Relaxed structures: Pm-3m TbZn(110) on P42/mnm V8N(100)

3 cells of TbZn(110) on 2 of V8N(100), with [1-11] along [001]; the film is strained by −0.2% and −3.8% in the plane and +1.4% along its normal. The learned potential PET-MAD placed the film on the substrate, for up to three pairs of terminations. DFT then relaxed up to 6 Å on each side of the interface, with the rest of the substrate held and the rest of the film rigid, and the same atoms of each slab alone.

The interface (6 N, 15 Tb, 48 V and 15 Zn atoms), relaxed in r2SCAN+rVV10:
84
Lattice="5.9077 0 0 0 8.6726 0 0 0 38.4" pbc="T T F"
V 2.948 7.174 7.302
V 5.902 7.174 7.302
V 1.475 5.369 7.715
V 4.429 5.369 7.715
V 2.952 3.298 7.787
V 5.906 3.298 7.787
V 1.474 1.157 7.942
V 4.428 1.157 7.942
N 2.95 8.618 8.537
N 5.903 8.618 8.537
V 1.473 7.683 9.623
V 4.427 7.683 9.623
V 0 5.475 9.721
V 2.954 5.475 9.721
V 1.476 3.352 9.81
V 4.43 3.352 9.81
V 2.952 1.304 10.011
V 5.906 1.304 10.011
V 1.477 5.709 11.669
V 4.431 5.709 11.669
V 0.002 7.684 11.891
V 2.955 7.684 11.891
V 1.477 1.101 12.007
V 4.431 1.101 12.007
V 0 3.359 12.025
V 2.954 3.359 12.025
N 1.477 4.336 13.003
N 4.431 4.336 13.003
V 0.002 5.311 13.985
V 2.957 5.305 13.989
V 1.48 7.565 14.006
V 4.437 7.568 14.004
V 0.005 0.988 14.113
V 2.954 0.989 14.104
V 1.475 2.978 14.355
V 4.438 2.974 14.355
V 0.006 7.332 15.988
V 2.97 7.319 15.966
V 1.491 5.33 16.23
V 4.451 5.323 16.213
V 1.473 0.962 16.329
V 4.44 0.966 16.33
V 0.014 3.21 16.33
V 2.964 3.217 16.31
N 0.019 0.031 17.405
N 2.942 8.657 17.368
V 1.475 7.573 18.185
V 4.45 7.662 18.193
V 0.014 5.386 18.346
V 3.072 5.373 18.304
V 4.448 3.344 18.361
V 1.516 3.362 18.378
V 2.891 1.403 18.62
V 0.019 1.406 18.748
Zn 1.636 5.774 20.443
Zn 4.345 0.576 20.645
Zn 0.095 3.429 20.657
Tb 4.63 6.307 20.918
Tb 1.414 0.05 20.997
Tb 3.05 3.217 21.078
Tb 1.069 4.772 23.346
Tb 5.174 1.807 23.352
Zn 2.158 1.838 23.625
Zn 4.07 4.676 23.599
Zn 0.11 7.586 23.55
Tb 3.095 7.607 23.576
Tb 1.118 0.371 26.007
Zn 4.072 0.371 26.007
Zn 0.133 3.261 26.007
Tb 3.087 3.261 26.007
Zn 2.103 6.152 26.007
Tb 5.056 6.152 26.007
Tb 5.058 1.812 28.513
Tb 1.12 4.703 28.513
Tb 3.089 7.594 28.513
Zn 2.107 1.816 28.64
Zn 4.077 4.707 28.64
Zn 0.138 7.598 28.64
Zn 4.081 0.362 30.955
Zn 0.142 3.253 30.955
Zn 2.111 6.144 30.955
Tb 1.125 0.365 31.126
Tb 3.095 3.256 31.126
Tb 5.064 6.147 31.126

The slab of P42/mnm V8N(100) alone (6 N and 48 V atoms), relaxed in r2SCAN+rVV10:
54
Lattice="5.9077 0 0 0 8.6726 0 0 0 25.6" pbc="T T F"
V 2.948 7.174 7.094
V 5.902 7.174 7.094
V 1.475 5.369 7.507
V 4.429 5.369 7.507
V 2.952 3.298 7.579
V 5.906 3.298 7.579
V 1.474 1.157 7.734
V 4.428 1.157 7.734
N 2.95 8.618 8.329
N 5.903 8.618 8.329
V 1.473 7.683 9.415
V 4.427 7.683 9.415
V 0 5.475 9.513
V 2.954 5.475 9.513
V 1.476 3.352 9.602
V 4.43 3.352 9.602
V 2.952 1.304 9.803
V 5.906 1.304 9.803
V 1.477 5.709 11.461
V 4.431 5.709 11.461
V 0.002 7.684 11.683
V 2.955 7.684 11.683
V 1.477 1.101 11.799
V 4.431 1.101 11.799
V 0 3.359 11.817
V 2.954 3.359 11.817
N 1.477 4.336 12.795
N 4.431 4.336 12.795
V 0 5.32 13.771
V 2.954 5.32 13.771
V 1.478 7.573 13.809
V 4.431 7.573 13.809
V 0 0.979 13.92
V 2.954 0.979 13.92
V 1.477 2.972 14.142
V 4.431 2.972 14.142
V 0 7.353 15.802
V 2.954 7.353 15.802
V 1.477 5.312 15.997
V 4.431 5.312 15.997
V 0 3.199 16.08
V 2.954 3.199 16.08
V 1.477 0.983 16.186
V 4.431 0.983 16.186
N 0 0.029 17.261
N 2.954 0.029 17.262
V 1.477 7.484 17.911
V 4.431 7.484 17.911
V 1.477 3.296 18.073
V 4.431 3.296 18.073
V 0 5.363 18.074
V 2.954 5.363 18.074
V 0 1.421 18.529
V 2.953 1.421 18.529

The strained slab of Pm-3m TbZn(110) alone (15 Tb and 15 Zn atoms), relaxed in r2SCAN+rVV10:
30
Lattice="5.9077 0 0 0 8.6726 0 0 0 24" pbc="T T F"
Tb 1.164 0.374 6.932
Tb 3.134 3.265 6.932
Tb 5.103 6.155 6.932
Zn 4.119 0.373 7.109
Zn 0.18 3.264 7.109
Zn 2.149 6.155 7.109
Zn 2.145 1.821 9.38
Zn 4.114 4.712 9.38
Zn 0.176 7.603 9.38
Tb 5.099 1.82 9.519
Tb 1.16 4.711 9.519
Tb 3.13 7.602 9.519
Tb 1.159 0.377 11.999
Zn 4.113 0.377 11.999
Zn 0.175 3.268 11.999
Tb 3.129 3.268 11.999
Zn 2.144 6.159 11.999
Tb 5.098 6.159 11.999
Tb 5.1 1.819 14.505
Tb 1.161 4.709 14.505
Tb 3.131 7.6 14.505
Zn 2.149 1.822 14.632
Zn 4.118 4.713 14.632
Zn 0.18 7.604 14.632
Zn 4.122 0.368 16.947
Zn 0.184 3.259 16.947
Zn 2.153 6.15 16.947
Tb 1.167 0.371 17.118
Tb 3.136 3.262 17.118
Tb 5.106 6.153 17.118

The interface (6 N, 15 Tb, 48 V and 15 Zn atoms), relaxed in r2SCAN+rVV10:
84
Lattice="5.9077 0 0 0 8.6726 0 0 0 38.4" pbc="T T F"
V 1.475 1.058 7.076
V 4.428 1.058 7.076
V 2.951 3.21 7.118
V 5.905 3.21 7.118
N 1.472 4.445 7.643
N 4.426 4.445 7.643
V 1.472 7.572 8.748
V 4.426 7.572 8.748
V 2.951 5.258 8.751
V 5.905 5.258 8.751
V 2.952 1.021 8.961
V 5.906 1.021 8.961
V 1.477 3.058 9.141
V 4.43 3.058 9.141
V 0 7.333 10.708
V 2.954 7.333 10.708
V 1.478 5.358 10.974
V 4.431 5.358 10.974
V 1.477 0.991 11.137
V 4.431 0.991 11.137
V 0 3.259 11.116
V 2.954 3.259 11.116
N 0 0 12.09
N 2.954 0 12.09
V 0 5.437 13.085
V 2.954 5.437 13.085
V 1.477 7.695 13.068
V 4.431 7.695 13.068
V 1.477 3.341 13.191
V 4.431 3.341 13.191
V 0 1.362 13.452
V 2.954 1.362 13.452
V 1.478 5.655 15.029
V 4.438 5.657 15.034
V 2.963 7.733 15.277
V 5.904 7.727 15.297
V 4.426 1.149 15.469
V 1.466 1.154 15.463
V 0 3.305 15.493
V 2.949 3.305 15.494
N 1.458 4.285 16.436
N 4.408 4.268 16.429
V 2.947 5.431 17.184
V 5.86 5.431 17.204
V 1.42 7.628 17.253
V 4.422 7.622 17.34
V 2.967 1.113 17.621
V 5.848 1.096 17.7
V 1.474 3.115 17.986
V 4.479 3.152 18.001
V 2.748 7.515 19.003
V 1.204 5.304 19.186
V 4.084 5.423 19.349
V 0.043 7.315 19.263
Zn 1.433 1.01 19.975
Zn 2.845 3.3 20.329
Tb 4.354 0.642 20.731
Tb 5.825 3.457 21.071
Zn 5.225 6.277 21.498
Tb 2.213 6.524 21.51
Tb 2.146 2.014 23.318
Zn 5.061 2.055 23.705
Zn 0.917 4.931 23.666
Tb 3.91 4.876 23.693
Tb 0.179 7.938 23.689
Zn 3.224 7.963 23.798
Zn 1.11 0.655 26.191
Tb 4.064 0.655 26.191
Tb 0.125 3.546 26.191
Zn 3.079 3.546 26.191
Tb 2.094 6.437 26.191
Zn 5.048 6.437 26.191
Tb 2.096 2.097 28.696
Tb 4.066 4.988 28.696
Tb 0.127 7.879 28.696
Zn 5.053 2.101 28.824
Zn 1.115 4.992 28.824
Zn 3.084 7.883 28.824
Zn 1.119 0.647 31.139
Zn 3.088 3.538 31.139
Zn 5.057 6.428 31.139
Tb 4.071 0.65 31.309
Tb 0.133 3.541 31.309
Tb 2.102 6.432 31.309

The slab of P42/mnm V8N(100) alone (6 N and 48 V atoms), relaxed in r2SCAN+rVV10:
54
Lattice="5.9077 0 0 0 8.6726 0 0 0 25.6" pbc="T T F"
V 1.475 1.058 6.675
V 4.428 1.058 6.675
V 2.951 3.21 6.717
V 5.905 3.21 6.717
N 1.472 4.445 7.241
N 4.426 4.445 7.241
V 2.951 5.258 8.35
V 5.905 5.258 8.35
V 1.472 7.572 8.347
V 4.426 7.572 8.347
V 2.952 1.021 8.559
V 5.906 1.021 8.559
V 1.477 3.058 8.739
V 4.43 3.058 8.739
V 0 7.333 10.306
V 2.954 7.333 10.306
V 1.478 5.358 10.572
V 4.431 5.358 10.572
V 1.477 0.991 10.735
V 4.431 0.991 10.735
V 0 3.259 10.714
V 2.954 3.259 10.714
N 0 0 11.688
N 2.954 0 11.688
V 0 5.437 12.684
V 2.954 5.437 12.684
V 1.477 7.695 12.666
V 4.431 7.695 12.666
V 1.477 3.341 12.789
V 4.431 3.341 12.789
V 0 1.362 13.05
V 2.954 1.362 13.05
V 1.486 5.665 14.653
V 4.44 5.664 14.653
V 0.005 7.715 14.886
V 2.959 7.715 14.887
V 1.479 1.147 15.039
V 4.433 1.147 15.039
V 0.008 3.314 15.078
V 2.962 3.314 15.078
N 1.468 4.311 16.034
N 4.422 4.31 16.035
V 2.947 5.446 16.881
V 5.901 5.446 16.881
V 1.522 7.618 16.962
V 4.476 7.618 16.962
V 0.025 1.063 17.138
V 2.979 1.062 17.14
V 1.514 3.064 17.455
V 4.468 3.064 17.456
V 0.099 7.369 18.881
V 3.054 7.364 18.883
V 1.175 5.525 18.972
V 4.131 5.529 18.976

The interface (6 N, 15 Tb, 48 V and 15 Zn atoms), relaxed in r2SCAN+rVV10:
84
Lattice="5.9077 0 0 0 8.6726 0 0 0 38.4" pbc="T T F"
V 2.947 1.236 7.035
V 5.9 1.236 7.035
V 1.48 3.187 7.126
V 4.434 3.187 7.126
V 2.95 7.429 8.477
V 5.904 7.429 8.477
V 1.478 5.439 8.851
V 4.431 5.439 8.851
V 1.474 1.098 9.029
V 4.428 1.098 9.029
V 0 3.263 9.031
V 2.954 3.263 9.031
N 2.951 8.632 9.938
N 5.905 8.632 9.938
V 0.002 5.497 10.908
V 2.955 5.497 10.908
V 1.473 7.683 10.908
V 4.427 7.683 10.908
V 1.477 3.375 11.08
V 4.431 3.375 11.08
V 2.952 1.338 11.306
V 5.906 1.338 11.306
V 1.477 5.698 12.904
V 4.431 5.698 12.904
V 0 7.677 13.165
V 2.954 7.677 13.165
V 1.477 1.101 13.271
V 4.431 1.101 13.271
V 0 3.359 13.288
V 2.954 3.359 13.288
N 1.477 4.319 14.266
N 4.433 4.322 14.271
V 0.01 5.36 15.162
V 2.953 5.355 15.156
V 1.463 7.623 15.214
V 4.441 7.626 15.203
V 0.007 1.066 15.379
V 2.956 1.06 15.371
V 1.481 3.01 15.676
V 4.452 2.999 15.673
V 2.939 7.365 17.091
V 5.901 7.387 17.167
V 4.418 5.309 17.263
V 1.425 5.328 17.36
V 4.447 0.94 17.645
V 1.478 0.948 17.685
V 2.993 3.171 17.801
V 0.062 3.159 17.869
N 2.962 0.021 18.613
N 0.025 0.039 18.72
V 2.906 5.267 19.132
V 1.546 7.509 19.246
V 4.42 7.515 19.155
V 5.608 5.266 19.265
Zn 4.324 3.159 20.249
Zn 2.919 0.783 20.702
Tb 5.83 0.705 21.034
Tb 1.43 3.503 21.022
Zn 0.68 6.421 21.402
Tb 3.648 6.283 21.566
Tb 3.669 2.126 23.404
Tb 5.588 4.937 23.746
Tb 1.819 7.953 23.684
Zn 4.821 7.968 23.736
Zn 0.714 2.089 23.77
Zn 2.547 4.885 23.822
Zn 2.715 0.628 26.234
Tb 5.668 0.628 26.234
Tb 1.73 3.519 26.234
Zn 4.684 3.519 26.234
Zn 0.745 6.41 26.234
Tb 3.699 6.41 26.234
Tb 3.701 2.07 28.739
Tb 5.67 4.96 28.739
Tb 1.732 7.851 28.739
Zn 0.75 2.073 28.866
Zn 2.72 4.964 28.866
Zn 4.689 7.855 28.866
Zn 2.724 0.619 31.181
Zn 4.693 3.51 31.181
Zn 0.754 6.401 31.181
Tb 5.676 0.622 31.352
Tb 1.738 3.513 31.352
Tb 3.707 6.404 31.352

The slab of P42/mnm V8N(100) alone (6 N and 48 V atoms), relaxed in r2SCAN+rVV10:
54
Lattice="5.9077 0 0 0 8.6726 0 0 0 25.6" pbc="T T F"
V 2.947 1.236 6.684
V 5.9 1.236 6.684
V 1.48 3.187 6.775
V 4.434 3.187 6.775
V 2.95 7.429 8.126
V 5.904 7.429 8.126
V 1.478 5.439 8.5
V 4.431 5.439 8.5
V 1.474 1.098 8.678
V 4.428 1.098 8.678
V 0 3.263 8.68
V 2.954 3.263 8.68
N 2.951 8.632 9.587
N 5.905 8.632 9.587
V 0.002 5.497 10.557
V 2.955 5.497 10.557
V 1.473 7.683 10.557
V 4.427 7.683 10.557
V 1.477 3.375 10.729
V 4.431 3.375 10.729
V 2.952 1.338 10.954
V 5.906 1.338 10.954
V 1.477 5.698 12.553
V 4.431 5.698 12.553
V 0 7.677 12.814
V 2.954 7.677 12.814
V 1.477 1.101 12.92
V 4.431 1.101 12.92
V 0 3.359 12.937
V 2.954 3.359 12.937
N 1.477 4.335 13.91
N 4.431 4.335 13.91
V 0 5.339 14.839
V 2.954 5.339 14.839
V 1.477 7.601 14.878
V 4.431 7.601 14.878
V 0 1.019 15.021
V 2.954 1.019 15.021
V 1.477 3.005 15.297
V 4.431 3.005 15.297
V 0 7.364 16.864
V 2.954 7.364 16.864
V 1.477 5.337 17.028
V 4.431 5.337 17.028
V 1.477 0.917 17.263
V 4.431 0.917 17.263
V 0 3.198 17.265
V 2.954 3.198 17.265
N 0 0.1 18.355
N 2.954 0.1 18.355
V 2.953 5.402 18.91
V 5.907 5.402 18.91
V 1.477 7.52 18.904
V 4.43 7.52 18.904
